Relaxed structures from a DFT study of the hcp Ru(0001) / 15.8 O atoms per nm² / hcp Ru(0001) junction

They can include metastable forms and reference structures, such as a clean host or a free molecule. Learned potentials proposed many of the starting structures, and made any amorphous part.

The stack (O9Ru89), relaxed in r2SCAN under constraints:
98
Lattice="8.1131 0 0 -4.0565 7.0261 0 0 0 34" pbc="T T F"
Ru 0 1.561 6.5
Ru 2.704 1.561 6.5
Ru 5.409 1.561 6.5
Ru -1.352 3.903 6.5
Ru 1.352 3.903 6.5
Ru 4.057 3.903 6.5
Ru -2.704 6.245 6.5
Ru 0 6.245 6.5
Ru 2.704 6.245 6.5
Ru 0 0 8.631
Ru 2.704 0 8.631
Ru 5.409 0 8.631
Ru -1.352 2.342 8.631
Ru 1.352 2.342 8.631
Ru 4.057 2.342 8.631
Ru -2.704 4.684 8.631
Ru 0 4.684 8.631
Ru 2.704 4.684 8.631
Ru 0 1.56 10.747
Ru 2.701 1.563 10.741
Ru 5.411 1.563 10.741
Ru -1.353 3.904 10.748
Ru 1.353 3.904 10.748
Ru -2.704 6.246 10.75
Ru 0 6.242 10.741
Ru 2.704 6.246 10.75
Ru 4.056 3.903 10.75
Ru 0 -0.001 12.892
Ru 2.71 0.002 12.875
Ru 5.402 0.002 12.875
Ru 1.354 2.34 12.896
Ru 4.056 2.335 12.875
Ru 6.759 2.34 12.896
Ru 0 4.685 12.896
Ru 2.705 4.684 12.894
Ru 5.407 4.684 12.894
Ru 0 1.556 15.033
Ru -1.355 3.902 15.034
Ru 1.354 3.902 15.034
Ru 2.671 1.577 15.072
Ru 5.441 1.577 15.072
Ru 4.056 3.824 15.054
Ru 0 6.204 15.071
Ru -2.639 6.281 15.053
Ru 2.638 6.281 15.053
O 4.056 5.462 16.174
O 1.341 0.768 16.443
O 4.056 0.779 16.407
O 6.771 0.768 16.443
O 0 3.122 16.426
O 2.707 3.135 16.444
O 5.405 3.135 16.444
O -1.368 5.46 16.443
O 1.367 5.46 16.443
Ru 1.377 0.806 18.439
Ru 4.056 0.778 18.435
Ru 6.735 0.806 18.439
Ru 0 3.119 18.424
Ru 2.691 3.084 18.439
Ru 5.421 3.084 18.439
Ru -1.313 5.468 18.439
Ru 1.312 5.468 18.439
Ru 0 1.556 20.495
Ru 2.71 1.556 20.51
Ru 5.402 1.556 20.51
Ru -1.356 3.903 20.495
Ru 1.356 3.903 20.495
Ru 4.056 3.924 20.473
Ru -2.724 6.233 20.475
Ru 2.723 6.233 20.475
Ru 0 6.25 20.51
Ru 1.35 0.771 22.636
Ru 4.056 0.777 22.627
Ru 6.762 0.771 22.636
Ru -0.001 3.119 22.623
Ru 2.709 3.123 22.637
Ru 5.403 3.123 22.637
Ru -1.358 5.463 22.636
Ru 1.357 5.463 22.636
Ru 4.056 5.461 22.612
Ru -0.001 1.559 24.761
Ru 2.704 1.559 24.761
Ru 5.408 1.559 24.761
Ru -1.353 3.901 24.761
Ru 1.352 3.901 24.761
Ru 4.056 3.901 24.761
Ru -2.705 6.243 24.761
Ru -0.001 6.243 24.761
Ru 2.704 6.243 24.761
Ru 1.352 0.778 26.892
Ru 4.056 0.778 26.892
Ru 6.76 0.778 26.892
Ru -0.001 3.12 26.892
Ru 2.704 3.12 26.892
Ru 5.408 3.12 26.892
Ru -1.353 5.462 26.892
Ru 1.352 5.462 26.892
Ru 4.056 5.462 26.892

The stack (O9Ru89), relaxed in r2SCAN under constraints:
98
Lattice="8.1131 0 0 -4.0565 7.0261 0 0 0 34" pbc="T T F"
Ru 0 1.561 6.5
Ru 2.704 1.561 6.5
Ru 5.409 1.561 6.5
Ru -1.352 3.903 6.5
Ru 1.352 3.903 6.5
Ru 4.057 3.903 6.5
Ru -2.704 6.245 6.5
Ru 0 6.245 6.5
Ru 2.704 6.245 6.5
Ru 0 0 8.631
Ru 2.704 0 8.631
Ru 5.409 0 8.631
Ru -1.352 2.342 8.631
Ru 1.352 2.342 8.631
Ru 4.057 2.342 8.631
Ru -2.704 4.684 8.631
Ru 0 4.684 8.631
Ru 2.704 4.684 8.631
Ru 0.001 1.563 10.749
Ru 2.703 1.563 10.749
Ru -1.355 3.906 10.748
Ru 1.352 3.906 10.748
Ru 4.059 3.906 10.748
Ru -2.704 6.243 10.749
Ru 5.409 1.565 10.765
Ru -0.002 6.246 10.763
Ru 2.706 6.246 10.763
Ru 2.708 0.002 12.895
Ru 5.409 0.002 12.917
Ru 8.11 0.002 12.895
Ru 1.352 2.346 12.894
Ru 4.056 2.34 12.893
Ru 6.761 2.34 12.893
Ru 0.003 4.689 12.894
Ru 2.701 4.689 12.894
Ru 5.409 4.683 12.926
Ru 5.409 1.599 15.046
Ru -1.388 3.939 15.025
Ru 4.092 3.939 15.025
Ru -2.704 6.195 15.031
Ru 0.003 1.553 15.05
Ru 2.701 1.553 15.05
Ru 1.352 3.93 15.061
Ru -0.041 6.228 15.054
Ru 2.745 6.228 15.054
O 5.409 0.012 16.35
O -1.358 2.384 16.349
O 1.352 2.357 16.339
O 4.062 2.384 16.349
O -0.061 4.699 16.403
O 2.765 4.699 16.402
O -4.02 6.978 16.402
O -1.389 6.978 16.402
Ru -0.001 0.049 18.421
Ru 2.706 0.049 18.421
Ru 5.409 0.049 18.42
Ru -1.302 2.358 18.413
Ru 1.352 2.402 18.417
Ru 4.006 2.358 18.413
O 5.409 3.803 18.409
Ru 0.069 4.757 18.426
Ru 2.635 4.757 18.425
Ru 5.409 3.274 20.377
Ru 1.352 0.844 20.475
Ru 4.05 0.858 20.481
Ru 6.767 0.858 20.481
Ru 0.01 3.21 20.485
Ru 2.695 3.21 20.485
Ru -1.344 5.556 20.507
Ru 1.352 5.554 20.507
Ru 4.049 5.556 20.507
Ru 0.001 0.081 22.624
Ru 2.704 0.081 22.624
Ru 5.409 0.087 22.611
Ru -1.359 2.427 22.612
Ru 1.352 2.423 22.616
Ru 4.064 2.427 22.612
Ru -2.704 4.761 22.588
Ru -0.003 4.76 22.629
Ru 2.707 4.76 22.629
Ru 1.352 0.868 24.746
Ru 4.057 0.868 24.746
Ru 6.761 0.868 24.746
Ru 0 3.21 24.746
Ru 2.704 3.21 24.746
Ru 5.409 3.21 24.746
Ru -1.352 5.552 24.746
Ru 1.352 5.552 24.746
Ru 4.057 5.552 24.746
Ru 0 0.087 26.877
Ru 2.704 0.087 26.877
Ru 5.409 0.087 26.877
Ru -1.352 2.429 26.877
Ru 1.352 2.429 26.877
Ru 4.057 2.429 26.877
Ru -2.704 4.771 26.877
Ru 0 4.771 26.877
Ru 2.704 4.771 26.877

One of the parted halves (O4Ru45), relaxed in r2SCAN with the first 18 atoms held:
49
Lattice="8.1131 0 0 -4.0565 7.0261 0 0 0 34" pbc="T T F"
Ru 0 1.561 6.5
Ru 2.704 1.561 6.5
Ru 5.409 1.561 6.5
Ru -1.352 3.903 6.5
Ru 1.352 3.903 6.5
Ru 4.057 3.903 6.5
Ru -2.704 6.245 6.5
Ru 0 6.245 6.5
Ru 2.704 6.245 6.5
Ru 0 0 8.631
Ru 2.704 0 8.631
Ru 5.409 0 8.631
Ru -1.352 2.342 8.631
Ru 1.352 2.342 8.631
Ru 4.057 2.342 8.631
Ru -2.704 4.684 8.631
Ru 0 4.684 8.631
Ru 2.704 4.684 8.631
Ru 1.352 3.906 10.737
Ru -2.704 6.241 10.742
Ru 0.001 6.244 10.74
Ru 2.703 6.244 10.74
Ru 0.005 1.562 10.763
Ru 2.699 1.562 10.763
Ru 5.409 1.554 10.769
Ru -1.353 3.908 10.75
Ru 4.058 3.908 10.75
Ru 0.002 0.004 12.903
Ru 2.701 0.004 12.903
Ru 5.408 0.004 12.939
Ru 4.064 2.336 12.871
Ru 6.753 2.336 12.871
Ru -0.013 4.679 12.886
Ru 2.717 4.679 12.886
Ru 1.352 2.354 12.954
Ru 5.409 4.66 12.954
Ru -2.705 6.287 14.943
Ru 0.075 1.499 15.02
Ru 2.628 1.499 15.02
Ru 5.408 1.494 15.045
Ru -1.365 3.919 15.04
Ru 1.352 3.928 15.037
Ru 4.069 3.919 15.039
Ru -0.022 6.29 14.991
Ru 2.726 6.29 14.991
O -1.282 2.27 16.214
O 3.985 2.269 16.213
O -0.035 4.783 16.234
O 2.739 4.783 16.234

One of the parted halves (O5Ru45), relaxed in r2SCAN with the first 18 atoms held:
50
Lattice="8.1131 0 0 -4.0565 7.0261 0 0 0 34" pbc="T T F"
Ru 1.352 0.785 24.771
Ru 4.057 0.785 24.771
Ru 6.761 0.785 24.771
Ru 0 3.127 24.771
Ru 2.704 3.127 24.771
Ru 5.409 3.127 24.771
Ru -1.352 5.469 24.771
Ru 1.352 5.469 24.771
Ru 4.057 5.469 24.771
Ru 0 0.004 26.902
Ru 2.704 0.004 26.902
Ru 5.409 0.004 26.902
Ru -1.352 2.346 26.902
Ru 1.352 2.346 26.902
Ru 4.057 2.346 26.902
Ru -2.704 4.688 26.902
Ru 0 4.688 26.902
Ru 2.704 4.688 26.902
O -1.353 5.47 17.142
O 4.169 0.767 17.162
O -0.073 3.04 17.162
O 2.704 3.128 17.158
O 4.017 5.577 17.163
Ru 2.719 0.008 18.364
Ru -0.013 0.053 18.407
Ru 1.342 2.305 18.358
Ru 6.725 2.311 18.405
Ru 4.097 2.359 18.358
Ru -2.715 4.701 18.367
Ru -0.005 4.674 18.365
Ru 2.674 4.718 18.358
Ru 1.401 7.019 18.405
Ru 1.368 0.786 20.449
Ru 5.4 3.139 20.448
Ru 1.346 5.455 20.448
Ru 4.067 0.793 20.531
Ru 6.76 0.785 20.497
Ru 0.003 3.114 20.531
Ru 2.703 3.127 20.523
Ru -1.352 5.468 20.509
Ru 4.045 5.473 20.532
Ru 1.351 2.341 22.642
Ru 4.063 2.348 22.642
Ru 2.7 4.693 22.643
Ru 0.003 0.006 22.658
Ru 2.705 0.004 22.658
Ru 5.409 0.001 22.658
Ru -1.355 2.348 22.658
Ru -2.705 4.689 22.658
Ru -0.001 4.688 22.659

One of the parted halves (O5Ru45), relaxed in r2SCAN with the first 18 atoms held:
50
Lattice="8.1131 0 0 -4.0565 7.0261 0 0 0 34" pbc="T T F"
Ru 0 1.561 6.5
Ru 2.704 1.561 6.5
Ru 5.409 1.561 6.5
Ru -1.352 3.903 6.5
Ru 1.352 3.903 6.5
Ru 4.057 3.903 6.5
Ru -2.704 6.245 6.5
Ru 0 6.245 6.5
Ru 2.704 6.245 6.5
Ru 0 0 8.631
Ru 2.704 0 8.631
Ru 5.409 0 8.631
Ru -1.352 2.342 8.631
Ru 1.352 2.342 8.631
Ru 4.057 2.342 8.631
Ru -2.704 4.684 8.631
Ru 0 4.684 8.631
Ru 2.704 4.684 8.631
Ru -0.001 1.565 10.739
Ru 2.704 1.562 10.735
Ru 5.41 1.566 10.739
Ru 1.354 3.901 10.741
Ru 4.054 3.901 10.741
Ru -1.352 3.897 10.753
Ru -2.702 6.247 10.77
Ru -0.002 6.247 10.77
Ru 2.704 6.238 10.767
Ru 2.704 0.014 12.95
Ru 5.426 0.008 12.876
Ru 8.095 0.008 12.876
Ru 1.335 2.33 12.886
Ru 4.075 2.33 12.885
Ru 6.761 2.31 12.937
Ru 0.004 4.682 12.894
Ru 2.704 4.699 12.928
Ru 5.405 4.682 12.894
Ru -0.014 1.574 15.045
Ru 2.703 1.588 15.038
Ru 5.421 1.575 15.044
Ru 1.355 3.915 14.981
Ru 4.054 3.918 14.982
Ru -1.352 3.979 14.966
Ru 2.705 6.194 15.038
Ru -2.626 6.168 15.053
Ru -0.077 6.169 15.053
O 1.327 2.427 16.245
O 4.079 2.429 16.241
O -4.023 6.977 16.23
O 1.321 6.979 16.229
O -1.351 5.376 16.423

One of the parted halves (O4Ru45), relaxed in r2SCAN with the first 18 atoms held:
49
Lattice="8.1131 0 0 -4.0565 7.0261 0 0 0 34" pbc="T T F"
Ru 1.352 0.785 24.771
Ru 4.057 0.785 24.771
Ru 6.761 0.785 24.771
Ru 0 3.127 24.771
Ru 2.704 3.127 24.771
Ru 5.409 3.127 24.771
Ru -1.352 5.469 24.771
Ru 1.352 5.469 24.771
Ru 4.057 5.469 24.771
Ru 0 0.004 26.902
Ru 2.704 0.004 26.902
Ru 5.409 0.004 26.902
Ru -1.352 2.346 26.902
Ru 1.352 2.346 26.902
Ru 4.057 2.346 26.902
Ru -2.704 4.688 26.902
Ru 0 4.688 26.902
Ru 2.704 4.688 26.902
O 1.423 0.713 17.188
O 6.689 0.713 17.188
O 2.67 3.227 17.168
O 5.443 3.227 17.168
Ru -1.34 2.363 18.362
Ru 1.339 2.363 18.362
Ru 4.056 2.371 18.365
Ru -2.683 4.733 18.41
Ru 2.682 4.734 18.41
Ru -1.277 6.969 18.382
Ru 1.276 6.969 18.382
Ru 4.056 6.963 18.356
Ru -0.001 4.73 18.458
Ru 4.056 0.798 20.448
Ru 0 3.103 20.448
Ru 1.345 0.78 20.531
Ru 6.768 0.78 20.531
Ru 2.691 3.123 20.515
Ru 5.421 3.122 20.515
Ru -1.35 5.473 20.499
Ru 1.349 5.473 20.499
Ru 4.056 5.473 20.462
Ru 2.71 0.005 22.639
Ru 5.403 0.005 22.639
Ru 4.056 7.023 22.633
Ru 4.056 2.349 22.665
Ru -1.351 2.351 22.651
Ru 1.351 2.351 22.652
Ru -2.706 4.687 22.661
Ru 0 4.684 22.66
Ru 2.705 4.687 22.661

One of the parted halves (O6Ru45), relaxed in r2SCAN with the first 18 atoms held:
51
Lattice="8.1131 0 0 -4.0565 7.0261 0 0 0 34" pbc="T T F"
Ru 0 1.561 6.5
Ru 2.704 1.561 6.5
Ru 5.409 1.561 6.5
Ru -1.352 3.903 6.5
Ru 1.352 3.903 6.5
Ru 4.057 3.903 6.5
Ru -2.704 6.245 6.5
Ru 0 6.245 6.5
Ru 2.704 6.245 6.5
Ru 0 0 8.631
Ru 2.704 0 8.631
Ru 5.409 0 8.631
Ru -1.352 2.342 8.631
Ru 1.352 2.342 8.631
Ru 4.057 2.342 8.631
Ru -2.704 4.684 8.631
Ru 0 4.684 8.631
Ru 2.704 4.684 8.631
Ru 0.002 1.564 10.746
Ru 2.705 1.561 10.721
Ru 5.407 1.564 10.745
Ru 1.353 3.9 10.742
Ru 4.057 3.9 10.742
Ru -1.352 3.902 10.755
Ru -2.701 6.247 10.755
Ru -0.003 6.247 10.755
Ru 2.705 6.239 10.774
Ru 2.705 0.015 12.934
Ru 5.428 0.01 12.877
Ru 8.095 0.01 12.877
Ru 1.338 2.333 12.884
Ru 4.072 2.333 12.884
Ru 6.762 2.319 12.92
Ru 0.013 4.68 12.899
Ru 2.705 4.698 12.906
Ru 5.397 4.68 12.899
Ru -0.012 1.573 15.039
Ru 2.705 1.562 15.042
Ru 5.422 1.573 15.039
Ru 1.33 3.888 15.033
Ru 4.08 3.888 15.032
Ru -1.351 3.992 14.969
Ru -2.612 6.184 15.047
Ru -0.091 6.184 15.047
Ru 2.705 6.232 15.079
O 2.705 4.654 16.249
O -3.989 7.018 16.231
O 1.286 7.018 16.231
O 1.306 2.347 16.263
O 4.104 2.347 16.263
O -1.351 5.39 16.421

One of the parted halves (O3Ru45), relaxed in r2SCAN with the first 18 atoms held:
48
Lattice="8.1131 0 0 -4.0565 7.0261 0 0 0 34" pbc="T T F"
Ru 1.352 0.785 24.771
Ru 4.057 0.785 24.771
Ru 6.761 0.785 24.771
Ru 0 3.127 24.771
Ru 2.704 3.127 24.771
Ru 5.409 3.127 24.771
Ru -1.352 5.469 24.771
Ru 1.352 5.469 24.771
Ru 4.057 5.469 24.771
Ru 0 0.004 26.902
Ru 2.704 0.004 26.902
Ru 5.409 0.004 26.902
Ru -1.352 2.346 26.902
Ru 1.352 2.346 26.902
Ru 4.057 2.346 26.902
Ru -2.704 4.688 26.902
Ru 0 4.688 26.902
Ru 2.704 4.688 26.902
O 6.761 0.785 17.184
O 2.704 3.127 17.182
O -1.351 5.469 17.185
Ru 0.007 0.001 18.406
Ru 2.704 0.012 18.406
Ru 5.402 0.001 18.406
Ru 1.346 2.344 18.406
Ru 4.062 2.344 18.406
Ru -1.352 2.353 18.406
Ru 0.009 4.684 18.406
Ru 2.705 4.694 18.407
Ru 5.401 4.685 18.406
Ru 1.352 0.785 20.466
Ru 4.057 0.784 20.466
Ru 6.761 0.784 20.536
Ru 0 3.127 20.466
Ru 2.705 3.126 20.536
Ru 5.409 3.127 20.466
Ru -1.352 5.468 20.536
Ru 1.352 5.469 20.466
Ru 4.057 5.469 20.467
Ru 0 0.004 22.65
Ru 2.704 0.003 22.649
Ru 5.409 0.004 22.649
Ru -1.352 2.345 22.65
Ru 1.352 2.346 22.649
Ru 4.056 2.346 22.649
Ru -2.704 4.688 22.649
Ru 0 4.689 22.649
Ru 2.705 4.687 22.65

One of the parted halves (O5Ru45), relaxed in r2SCAN with the first 18 atoms held:
50
Lattice="8.1131 0 0 -4.0565 7.0261 0 0 0 34" pbc="T T F"
Ru 0 1.561 6.5
Ru 2.704 1.561 6.5
Ru 5.409 1.561 6.5
Ru -1.352 3.903 6.5
Ru 1.352 3.903 6.5
Ru 4.057 3.903 6.5
Ru -2.704 6.245 6.5
Ru 0 6.245 6.5
Ru 2.704 6.245 6.5
Ru 0 0 8.631
Ru 2.704 0 8.631
Ru 5.409 0 8.631
Ru -1.352 2.342 8.631
Ru 1.352 2.342 8.631
Ru 4.057 2.342 8.631
Ru -2.704 4.684 8.631
Ru 0 4.684 8.631
Ru 2.704 4.684 8.631
Ru -0.001 1.565 10.738
Ru 2.704 1.561 10.735
Ru 5.409 1.565 10.738
Ru 1.355 3.9 10.74
Ru 4.054 3.9 10.741
Ru -1.352 3.897 10.753
Ru -2.702 6.247 10.77
Ru -0.002 6.247 10.77
Ru 2.704 6.237 10.767
Ru 2.704 0.013 12.949
Ru 5.426 0.007 12.875
Ru 8.096 0.007 12.875
Ru 1.334 2.329 12.885
Ru 4.075 2.329 12.885
Ru 6.761 2.309 12.937
Ru 0.004 4.681 12.894
Ru 2.704 4.698 12.928
Ru 5.404 4.681 12.894
Ru -0.013 1.574 15.044
Ru 2.704 1.586 15.037
Ru 5.422 1.574 15.044
Ru 1.355 3.915 14.981
Ru 4.054 3.916 14.982
Ru -1.352 3.978 14.966
Ru 2.704 6.192 15.038
Ru -2.626 6.167 15.053
Ru -0.078 6.167 15.052
O 1.329 2.427 16.242
O 4.08 2.427 16.241
O -4.024 6.978 16.229
O 1.319 6.977 16.228
O -1.352 5.375 16.422

One of the parted halves (O4Ru45), relaxed in r2SCAN with the first 18 atoms held:
49
Lattice="8.1131 0 0 -4.0565 7.0261 0 0 0 34" pbc="T T F"
Ru 1.352 0.785 24.771
Ru 4.057 0.785 24.771
Ru 6.761 0.785 24.771
Ru 0 3.127 24.771
Ru 2.704 3.127 24.771
Ru 5.409 3.127 24.771
Ru -1.352 5.469 24.771
Ru 1.352 5.469 24.771
Ru 4.057 5.469 24.771
Ru 0 0.004 26.902
Ru 2.704 0.004 26.902
Ru 5.409 0.004 26.902
Ru -1.352 2.346 26.902
Ru 1.352 2.346 26.902
Ru 4.057 2.346 26.902
Ru -2.704 4.688 26.902
Ru 0 4.688 26.902
Ru 2.704 4.688 26.902
O 2.633 3.054 17.188
O 5.48 3.055 17.188
O -1.386 5.569 17.167
O 1.386 5.568 17.168
Ru 2.683 0.049 18.41
Ru 5.431 0.049 18.41
Ru -1.276 2.285 18.382
Ru 1.276 2.285 18.382
Ru 4.056 2.279 18.356
Ru -2.717 4.704 18.361
Ru 0 4.713 18.365
Ru 2.717 4.704 18.362
Ru 0 0.046 18.458
Ru 0 3.139 20.448
Ru 4.057 5.445 20.448
Ru 1.35 0.788 20.499
Ru 4.057 0.789 20.462
Ru 6.764 0.789 20.499
Ru 2.712 3.121 20.531
Ru 5.401 3.121 20.531
Ru -1.365 5.464 20.515
Ru 1.365 5.464 20.515
Ru -1.347 2.347 22.639
Ru 1.347 2.347 22.639
Ru 4.057 2.339 22.633
Ru 0 0 22.66
Ru 2.705 0.003 22.661
Ru 5.408 0.003 22.661
Ru -2.705 4.692 22.651
Ru 0 4.691 22.665
Ru 2.706 4.692 22.651

One of the parted halves (O4Ru45), relaxed in r2SCAN with the first 18 atoms held:
49
Lattice="8.1131 0 0 -4.0565 7.0261 0 0 0 34" pbc="T T F"
Ru 0 1.561 6.5
Ru 2.704 1.561 6.5
Ru 5.409 1.561 6.5
Ru -1.352 3.903 6.5
Ru 1.352 3.903 6.5
Ru 4.057 3.903 6.5
Ru -2.704 6.245 6.5
Ru 0 6.245 6.5
Ru 2.704 6.245 6.5
Ru 0 0 8.631
Ru 2.704 0 8.631
Ru 5.409 0 8.631
Ru -1.352 2.342 8.631
Ru 1.352 2.342 8.631
Ru 4.057 2.342 8.631
Ru -2.704 4.684 8.631
Ru 0 4.684 8.631
Ru 2.704 4.684 8.631
Ru 0 1.568 10.738
Ru 2.703 1.562 10.744
Ru -1.35 3.9 10.749
Ru 1.351 3.902 10.735
Ru 5.41 1.568 10.757
Ru 4.051 3.901 10.76
Ru -2.702 6.249 10.767
Ru -0.001 6.245 10.762
Ru 2.706 6.24 10.765
Ru 2.712 0.016 12.937
Ru 5.427 0.014 12.862
Ru 8.098 0.007 12.901
Ru 1.345 2.327 12.886
Ru 4.072 2.327 12.893
Ru 6.754 2.318 12.927
Ru 0.009 4.693 12.909
Ru 2.706 4.698 12.93
Ru 5.403 4.685 12.891
Ru -0.029 1.557 14.996
Ru 2.688 1.569 15.036
Ru 5.448 1.58 15.047
Ru 1.346 3.913 14.975
Ru -1.356 3.979 14.966
Ru 4.053 3.976 15.008
Ru -2.67 6.164 15.009
Ru 2.776 6.199 15.014
Ru -0.081 6.179 15.06
O 1.272 2.379 16.215
O 4.072 2.434 16.215
O 1.407 6.953 16.191
O -1.409 5.415 16.4

One of the parted halves (O5Ru45), relaxed in r2SCAN with the first 18 atoms held:
50
Lattice="8.1131 0 0 -4.0565 7.0261 0 0 0 34" pbc="T T F"
Ru 1.352 0.785 24.771
Ru 4.057 0.785 24.771
Ru 6.761 0.785 24.771
Ru 0 3.127 24.771
Ru 2.704 3.127 24.771
Ru 5.409 3.127 24.771
Ru -1.352 5.469 24.771
Ru 1.352 5.469 24.771
Ru 4.057 5.469 24.771
Ru 0 0.004 26.902
Ru 2.704 0.004 26.902
Ru 5.409 0.004 26.902
Ru -1.352 2.346 26.902
Ru 1.352 2.346 26.902
Ru 4.057 2.346 26.902
Ru -2.704 4.688 26.902
Ru 0 4.688 26.902
Ru 2.704 4.688 26.902
O -0.003 3.125 17.143
O 1.276 0.695 17.163
O 4.054 0.783 17.158
O 5.367 3.234 17.163
O 1.462 5.448 17.162
Ru 5.447 0.014 18.357
Ru 1.345 2.33 18.365
Ru 4.024 2.374 18.358
Ru 6.748 2.356 18.367
Ru -2.72 4.735 18.407
Ru 0.012 4.689 18.365
Ru 2.752 4.674 18.405
Ru -1.364 6.987 18.358
Ru 4.018 6.992 18.406
Ru 6.75 0.795 20.448
Ru 2.697 3.111 20.448
Ru -1.338 5.469 20.449
Ru 1.353 0.77 20.531
Ru 4.054 0.783 20.523
Ru -0.002 3.124 20.509
Ru 5.396 3.129 20.532
Ru 1.361 5.475 20.531
Ru 4.054 5.467 20.497
Ru 5.414 0.005 22.642
Ru 4.052 2.35 22.644
Ru -1.355 7.024 22.642
Ru -0.004 0.005 22.658
Ru -1.353 2.347 22.658
Ru 1.35 2.345 22.659
Ru -2.702 4.689 22.658
Ru 0 4.688 22.658
Ru 2.704 4.684 22.658

One of the parted halves (O6Ru45), relaxed in r2SCAN with the first 18 atoms held:
51
Lattice="8.1131 0 0 -4.0565 7.0261 0 0 0 34" pbc="T T F"
Ru 0 1.561 6.5
Ru 2.704 1.561 6.5
Ru 5.409 1.561 6.5
Ru -1.352 3.903 6.5
Ru 1.352 3.903 6.5
Ru 4.057 3.903 6.5
Ru -2.704 6.245 6.5
Ru 0 6.245 6.5
Ru 2.704 6.245 6.5
Ru 0 0 8.631
Ru 2.704 0 8.631
Ru 5.409 0 8.631
Ru -1.352 2.342 8.631
Ru 1.352 2.342 8.631
Ru 4.057 2.342 8.631
Ru -2.704 4.684 8.631
Ru 0 4.684 8.631
Ru 2.704 4.684 8.631
Ru 0.002 1.564 10.746
Ru 2.705 1.561 10.721
Ru 5.407 1.564 10.745
Ru 1.353 3.9 10.742
Ru 4.057 3.9 10.742
Ru -1.352 3.902 10.755
Ru -2.701 6.247 10.755
Ru -0.003 6.247 10.755
Ru 2.705 6.239 10.774
Ru 2.705 0.015 12.934
Ru 5.428 0.011 12.877
Ru 8.095 0.011 12.877
Ru 1.338 2.333 12.884
Ru 4.072 2.333 12.884
Ru 6.762 2.32 12.92
Ru 0.013 4.68 12.899
Ru 2.705 4.698 12.905
Ru 5.397 4.68 12.899
Ru -0.012 1.573 15.039
Ru 2.705 1.562 15.042
Ru 5.422 1.573 15.039
Ru 1.33 3.888 15.033
Ru 4.08 3.889 15.032
Ru -1.352 3.992 14.969
Ru -2.611 6.184 15.047
Ru -0.091 6.185 15.047
Ru 2.705 6.232 15.079
O 2.705 4.654 16.249
O -3.989 7.018 16.231
O 1.286 7.018 16.231
O 1.306 2.347 16.263
O 4.104 2.347 16.263
O -1.351 5.39 16.42

One of the parted halves (O3Ru45), relaxed in r2SCAN with the first 18 atoms held:
48
Lattice="8.1131 0 0 -4.0565 7.0261 0 0 0 34" pbc="T T F"
Ru 1.352 0.785 24.771
Ru 4.057 0.785 24.771
Ru 6.761 0.785 24.771
Ru 0 3.127 24.771
Ru 2.704 3.127 24.771
Ru 5.409 3.127 24.771
Ru -1.352 5.469 24.771
Ru 1.352 5.469 24.771
Ru 4.057 5.469 24.771
Ru 0 0.004 26.902
Ru 2.704 0.004 26.902
Ru 5.409 0.004 26.902
Ru -1.352 2.346 26.902
Ru 1.352 2.346 26.902
Ru 4.057 2.346 26.902
Ru -2.704 4.688 26.902
Ru 0 4.688 26.902
Ru 2.704 4.688 26.902
O 1.354 0.787 17.184
O 5.41 3.129 17.186
O 1.354 5.471 17.186
Ru 2.713 0.003 18.407
Ru 5.41 0.013 18.407
Ru 8.108 0.003 18.407
Ru -1.343 2.344 18.406
Ru 4.051 2.344 18.407
Ru 1.355 2.354 18.407
Ru -2.702 4.697 18.407
Ru -0.006 4.687 18.407
Ru 2.714 4.686 18.406
Ru 1.353 0.785 20.536
Ru 4.058 0.786 20.467
Ru 6.762 0.786 20.467
Ru 0.001 3.128 20.467
Ru 2.706 3.128 20.467
Ru 5.409 3.127 20.536
Ru -1.351 5.469 20.467
Ru 1.353 5.469 20.536
Ru 4.058 5.47 20.467
Ru 0.001 0.005 22.649
Ru 2.705 0.005 22.649
Ru -1.352 2.347 22.649
Ru 4.057 2.346 22.649
Ru -2.704 4.687 22.65
Ru 0.001 4.689 22.649
Ru 2.705 4.689 22.649
Ru 5.409 0.003 22.65
Ru 1.352 2.345 22.65
